Relaxed structures: Fm-3m SrF2(111) on Pnma PbBi2S4(100)

4 cells of SrF2(111) on 1 of PbBi2S4(100), with [10-1] along [010]; the film is strained by +2.7% and +0.0% in the plane and −1.1% along its normal. The learned potential PET-MAD placed the film on the substrate, for up to three pairs of terminations. DFT then relaxed up to 6 Å on each side of the interface, with the rest of the substrate held and the rest of the film rigid, and the same atoms of each slab alone.

The interface (16 Bi, 48 F, 8 Pb, 32 S and 24 Sr atoms), relaxed in r2SCAN+rVV10:
128
Lattice="4.0817 0 0 0 14.526 0 0 0 56" pbc="T T F"
S 3.057 9.945 6.749
S 1.007 2.711 7.147
Pb 3.105 4.822 7.216
Pb 1.017 11.632 7.521
S 1.011 6.89 8.137
Bi 3.077 1.615 8.844
Bi 3.063 8.67 9.004
S 3.061 13.265 9.294
S 3.063 4.171 9.86
S 1.014 10.339 10.009
S 1.015 1.335 10.727
Bi 1.02 5.76 10.839
Bi 1.015 13.184 11.143
S 3.061 7.442 11.944
S 3.061 11.62 12.807
Pb 1.02 9.476 12.922
Pb 3.061 2.213 12.973
S 1.02 4.357 13.088
S 1.02 0.179 13.951
Bi 3.061 5.847 14.685
Bi 3.061 12.946 15.094
S 3.061 8.591 15.259
S 3.061 3.098 15.681
S 1.02 11.428 16.091
S 1.02 5.936 16.512
Bi 1.02 1.58 16.677
Bi 1.02 8.679 17.087
S 3.061 14.347 17.82
S 3.061 10.169 18.684
Pb 3.061 5.05 18.85
Pb 1.02 12.313 18.798
S 1.02 2.906 18.964
S 1.02 7.084 19.828
Bi 3.061 1.416 20.561
Bi 3.061 8.843 20.971
S 3.061 13.199 21.135
S 3.061 4.165 21.557
S 1.02 10.361 21.967
S 1.02 1.327 22.389
Bi 1.02 5.683 22.553
Bi 1.02 13.11 22.963
S 3.061 7.442 23.696
Pb 1.028 9.514 24.558
S 3.062 11.691 24.574
Pb 3.059 2.293 24.803
S 1.013 4.375 24.866
S 1.004 0.222 26.12
Bi 3.067 5.686 26.726
S 3.077 8.763 26.928
Bi 3.049 12.842 27.17
S 3.047 3.163 27.447
Bi 0.998 1.504 28.483
S 1.017 6.027 28.49
S 1.006 11.58 28.495
Bi 1.03 8.853 28.584
S 3.046 14.463 29.37
F 0.979 1.744 31.052
F 0.955 8.724 31.121
F 3.012 5.087 31.308
F 3.008 12.275 31.559
Sr 0.969 13.552 31.891
Sr 3.016 2.738 32.032
Sr 0.968 6.244 31.966
Sr 3.004 9.96 32.12
F 3.011 0.355 32.77
F 3.005 7.55 32.783
F 0.973 3.904 32.861
F 0.964 11.038 32.871
F 0.965 6.298 34.445
F 0.967 13.555 34.399
F 3.01 2.671 34.487
F 3.006 9.911 34.531
Sr 3.008 0.245 35.246
Sr 0.968 3.881 35.301
Sr 3.007 7.502 35.28
Sr 0.966 11.157 35.302
F 0.966 1.467 36.089
F 3.007 5.098 36.089
F 0.966 8.73 36.089
F 3.007 12.361 36.089
F 3.007 0.242 37.765
F 0.967 3.874 37.765
F 3.007 7.505 37.765
F 0.967 11.137 37.765
Sr 0.966 1.46 38.576
Sr 3.007 5.092 38.576
Sr 0.966 8.723 38.576
Sr 3.007 12.355 38.576
F 3.007 2.678 39.386
F 0.966 6.309 39.386
F 3.007 9.94 39.386
F 0.966 13.572 39.386
F 0.967 1.453 41.062
F 3.007 5.084 41.062
F 0.967 8.716 41.062
F 3.007 12.347 41.062
Sr 3.007 2.671 41.873
Sr 0.966 6.303 41.873
Sr 3.007 9.934 41.873
Sr 0.966 13.566 41.873
F 3.007 0.257 42.683
F 0.966 3.888 42.683
F 3.007 7.519 42.683
F 0.966 11.151 42.683
F 3.007 2.663 44.359
F 0.967 6.295 44.359
F 3.007 9.926 44.359
F 0.967 13.558 44.359
Sr 3.004 0.249 45.173
Sr 0.963 3.88 45.173
Sr 3.004 7.512 45.173
Sr 0.963 11.143 45.173
F 0.967 1.467 45.99
F 3.008 5.098 45.99
F 0.967 8.73 45.99
F 3.008 12.361 45.99
F 3.011 0.231 47.637
F 0.97 3.862 47.637
F 3.011 7.494 47.637
F 0.97 11.125 47.637
Sr 0.969 1.448 48.451
Sr 3.01 5.079 48.451
Sr 0.969 8.711 48.451
Sr 3.01 12.342 48.451
F 3.012 2.657 49.238
F 0.971 6.288 49.238
F 3.012 9.92 49.238
F 0.971 13.551 49.238

The strained slab of Fm-3m SrF2(111) alone (48 F and 24 Sr atoms), relaxed in r2SCAN+rVV10:
72
Lattice="4.0817 0 0 0 14.526 0 0 0 32" pbc="T T F"
F 0.959 1.471 6.987
F 3.003 5.101 6.988
F 0.961 8.733 6.985
F 3.001 12.362 6.985
Sr 3.001 2.674 7.773
Sr 0.96 6.307 7.774
Sr 2.997 9.938 7.773
Sr 0.957 13.568 7.774
F 3.001 0.263 8.589
F 0.963 3.895 8.589
F 3.004 7.526 8.59
F 0.962 11.157 8.589
F 3.002 2.661 10.232
F 0.963 6.293 10.235
F 3.001 9.923 10.234
F 0.959 13.555 10.234
Sr 2.998 0.247 11.054
Sr 0.96 3.879 11.052
Sr 3.001 7.51 11.053
Sr 0.962 11.141 11.053
F 0.961 1.464 11.866
F 3.001 5.096 11.866
F 0.961 8.727 11.866
F 3.001 12.359 11.866
F 3.002 0.239 13.542
F 0.961 3.871 13.542
F 3.002 7.503 13.542
F 0.961 11.134 13.542
Sr 0.961 1.458 14.353
Sr 3.001 5.089 14.353
Sr 0.961 8.721 14.353
Sr 3.001 12.352 14.353
F 3.001 2.675 15.163
F 0.961 6.306 15.163
F 3.001 9.938 15.163
F 0.961 13.569 15.163
F 0.961 1.45 16.839
F 3.002 5.082 16.839
F 0.961 8.713 16.839
F 3.002 12.345 16.839
Sr 3.001 2.668 17.65
Sr 0.961 6.3 17.65
Sr 3.001 9.931 17.65
Sr 0.961 13.563 17.65
F 3.001 0.254 18.46
F 0.961 3.885 18.46
F 3.001 7.517 18.46
F 0.961 11.148 18.46
F 3.002 2.66 20.137
F 0.961 6.292 20.137
F 3.002 9.924 20.137
F 0.961 13.555 20.137
Sr 2.998 0.246 20.95
Sr 0.958 3.877 20.95
Sr 2.998 7.509 20.95
Sr 0.958 11.14 20.95
F 0.962 1.464 21.767
F 3.002 5.096 21.767
F 0.962 8.727 21.767
F 3.002 12.359 21.767
F 3.005 0.228 23.414
F 0.965 3.859 23.414
F 3.005 7.491 23.414
F 0.965 11.122 23.414
Sr 0.963 1.445 24.229
Sr 3.004 5.076 24.229
Sr 0.963 8.708 24.229
Sr 3.004 12.339 24.229
F 3.006 2.654 25.015
F 0.965 6.285 25.015
F 3.006 9.917 25.015
F 0.965 13.548 25.015

The interface (16 Bi, 48 F, 8 Pb, 32 S and 24 Sr atoms), relaxed in r2SCAN+rVV10:
128
Lattice="4.0817 0 0 0 14.526 0 0 0 56" pbc="T T F"
S 1.018 0.078 6.636
Bi 3.055 5.809 7.377
Bi 3.056 13.04 7.521
S 3.061 8.533 7.645
S 3.061 3.069 7.759
S 1.021 11.366 8.645
Bi 1.02 1.684 8.818
S 1.016 5.821 8.989
Bi 1.023 8.879 9.425
S 3.06 14.204 9.863
S 3.06 10.175 11.22
Pb 1.023 12.296 11.21
S 1.018 2.831 11.473
Pb 3.072 4.955 11.469
S 1.02 7.084 12.359
Bi 3.061 1.416 13.092
Bi 3.061 8.843 13.502
S 3.061 13.199 13.666
S 3.061 4.165 14.088
S 1.02 10.361 14.498
S 1.02 1.327 14.92
Bi 1.02 5.683 15.085
Bi 1.02 13.11 15.494
S 3.061 7.442 16.227
S 3.061 11.62 17.091
Pb 1.02 9.476 17.205
Pb 3.061 2.213 17.257
S 1.02 4.357 17.371
S 1.02 0.179 18.235
Bi 3.061 5.847 18.968
Bi 3.061 12.946 19.378
S 3.061 8.591 19.543
S 3.061 3.098 19.964
S 1.02 11.428 20.375
S 1.02 5.936 20.796
Bi 1.02 1.58 20.961
Bi 1.02 8.679 21.37
S 3.061 14.347 22.104
S 3.061 10.169 22.967
Pb 3.061 5.05 23.134
Pb 1.02 12.313 23.082
S 1.02 2.906 23.248
S 1.02 7.084 24.111
Bi 3.031 1.393 24.864
Bi 3.075 8.8 25.224
S 3.024 13.207 25.301
S 3.043 4.218 25.972
S 1.03 10.386 26.166
S 1.01 1.289 26.705
Bi 1.059 5.83 26.99
Bi 1.063 12.956 27.163
S 3.033 7.604 27.957
Pb 2.981 2.729 28.6
Pb 1.366 9.697 28.851
S 3.013 11.898 28.867
S 0.987 4.459 29.23
F 2.739 2.52 31.12
F 2.601 9.819 31.279
F 0.664 13.652 31.352
F 0.586 6.418 31.561
Sr 2.642 5.164 32.025
Sr 2.688 12.391 31.993
Sr 0.674 1.434 32.147
Sr 0.559 8.721 32.233
F 2.705 0.281 32.935
F 0.631 3.829 32.852
F 0.617 11.152 32.867
F 2.616 7.551 33.001
F 2.663 5.108 34.52
F 2.663 12.393 34.525
F 0.637 1.492 34.583
F 0.605 8.777 34.642
Sr 2.671 0.265 35.391
Sr 0.622 3.912 35.356
Sr 2.653 7.532 35.414
Sr 0.622 11.189 35.366
F 2.662 2.691 36.189
F 0.621 6.323 36.189
F 2.662 9.954 36.189
F 0.621 13.586 36.189
F 2.662 0.284 37.865
F 0.622 3.916 37.865
F 2.662 7.547 37.865
F 0.622 11.179 37.865
Sr 2.662 2.698 38.676
Sr 0.621 6.329 38.676
Sr 2.662 9.961 38.676
Sr 0.621 13.592 38.676
F 0.621 1.481 39.486
F 2.662 5.112 39.486
F 0.621 8.744 39.486
F 2.662 12.375 39.486
F 2.662 2.705 41.162
F 0.622 6.337 41.162
F 2.662 9.968 41.162
F 0.622 13.6 41.162
Sr 0.621 1.487 41.973
Sr 2.662 5.119 41.973
Sr 0.621 8.75 41.973
Sr 2.662 12.382 41.973
F 2.662 0.27 42.783
F 0.621 3.902 42.783
F 2.662 7.533 42.783
F 0.621 11.165 42.783
F 0.622 1.495 44.459
F 2.662 5.126 44.459
F 0.622 8.758 44.459
F 2.662 12.389 44.459
Sr 2.659 0.278 45.273
Sr 0.618 3.909 45.273
Sr 2.659 7.541 45.273
Sr 0.618 11.172 45.273
F 2.663 2.691 46.09
F 0.622 6.323 46.09
F 2.663 9.954 46.09
F 0.622 13.586 46.09
F 2.666 0.296 47.737
F 0.625 3.927 47.737
F 2.666 7.559 47.737
F 0.625 11.19 47.737
Sr 2.665 2.711 48.551
Sr 0.624 6.342 48.551
Sr 2.665 9.974 48.551
Sr 0.624 13.605 48.551
F 0.626 1.501 49.338
F 2.667 5.133 49.338
F 0.626 8.764 49.338
F 2.667 12.396 49.338

The interface (16 Bi, 48 F, 8 Pb, 32 S and 24 Sr atoms), relaxed in r2SCAN+rVV10:
128
Lattice="4.0817 0 0 0 14.526 0 0 0 57.6" pbc="T T F"
S 1.024 4.572 6.924
Pb 3.06 2.688 6.988
S 1.024 0.263 8.141
Bi 3.05 5.909 8.742
S 3.062 8.697 9.021
Bi 3.059 13.088 9.081
S 3.067 3.2 9.68
S 1.023 11.533 10.151
S 1.02 6.029 10.52
Bi 1.028 1.643 10.574
Bi 1.023 8.86 10.797
S 3.067 14.248 11.444
S 3.061 10.169 12.715
Pb 1.02 12.313 12.829
Pb 3.061 5.05 12.881
S 1.02 2.906 12.995
S 1.02 7.084 13.859
Bi 3.061 1.416 14.592
Bi 3.061 8.843 15.001
S 3.061 13.199 15.166
S 3.061 4.165 15.588
S 1.02 10.361 15.998
S 1.02 1.327 16.42
Bi 1.02 5.683 16.584
Bi 1.02 13.11 16.994
S 3.061 7.442 17.727
S 3.061 11.62 18.591
Pb 1.02 9.476 18.705
Pb 3.061 2.213 18.757
S 1.02 4.357 18.871
S 1.02 0.179 19.735
Bi 3.061 5.847 20.468
Bi 3.061 12.946 20.878
S 3.061 8.591 21.042
S 3.061 3.098 21.464
S 1.02 11.428 21.874
S 1.02 5.936 22.296
Bi 1.02 1.58 22.461
Bi 1.02 8.679 22.87
S 3.061 14.347 23.604
S 3.061 10.169 24.467
Pb 3.061 5.05 24.633
Pb 1.02 12.313 24.581
S 1.02 2.906 24.747
S 1.022 7.016 25.993
Bi 3.082 1.579 26.712
Bi 3.05 8.947 26.84
S 3.099 13.328 26.881
S 3.069 4.336 27.351
S 1.016 10.523 27.647
Bi 0.964 5.871 28.369
S 1.024 1.458 28.485
Bi 0.967 13.139 28.714
S 3.112 7.611 29.381
Pb 0.753 9.8 30.347
S 3.106 11.868 30.345
F 1.385 5.934 32.634
F 3.466 9.436 32.566
F 3.409 2.358 32.66
F 1.337 13.299 32.77
Sr 1.363 1.149 33.433
Sr 3.422 4.724 33.427
Sr 3.388 12.088 33.411
Sr 1.427 8.279 33.504
F 1.378 10.73 34.187
F 1.377 3.547 34.258
F 3.451 7.121 34.284
F 3.397 14.471 34.27
F 1.372 1.144 35.904
F 3.419 4.758 35.899
F 1.392 8.377 35.922
F 3.417 12.021 35.886
Sr 1.379 3.536 36.718
Sr 3.428 7.159 36.746
Sr 1.377 10.811 36.699
Sr 3.417 14.444 36.715
F 3.421 2.322 37.523
F 1.38 5.953 37.523
F 3.421 9.585 37.523
F 1.38 13.216 37.523
F 1.38 3.546 39.199
F 3.421 7.178 39.199
F 1.38 10.809 39.199
F 3.421 14.441 39.199
Sr 3.421 2.328 40.009
Sr 1.38 5.96 40.009
Sr 3.421 9.591 40.009
Sr 1.38 13.223 40.009
F 1.38 1.111 40.82
F 3.421 4.743 40.82
F 1.38 8.374 40.82
F 3.421 12.006 40.82
F 3.421 2.336 42.496
F 1.38 5.967 42.496
F 3.421 9.599 42.496
F 1.38 13.23 42.496
Sr 1.38 1.118 43.307
Sr 3.421 4.749 43.307
Sr 1.38 8.381 43.307
Sr 3.421 12.012 43.307
F 1.38 3.532 44.117
F 3.421 7.164 44.117
F 1.38 10.795 44.117
F 3.421 14.427 44.117
F 1.38 1.125 45.793
F 3.421 4.757 45.793
F 1.38 8.388 45.793
F 3.421 12.02 45.793
Sr 1.377 3.54 46.607
Sr 3.417 7.171 46.607
Sr 1.377 10.803 46.607
Sr 3.417 14.434 46.607
F 3.421 2.322 47.424
F 1.381 5.953 47.424
F 3.421 9.585 47.424
F 1.381 13.216 47.424
F 1.384 3.558 49.071
F 3.425 7.19 49.071
F 1.384 10.821 49.071
F 3.425 14.453 49.071
Sr 3.423 2.341 49.885
Sr 1.382 5.973 49.885
Sr 3.423 9.604 49.885
Sr 1.382 13.236 49.885
F 1.385 1.132 50.671
F 3.425 4.763 50.671
F 1.385 8.395 50.671
F 3.425 12.026 50.671
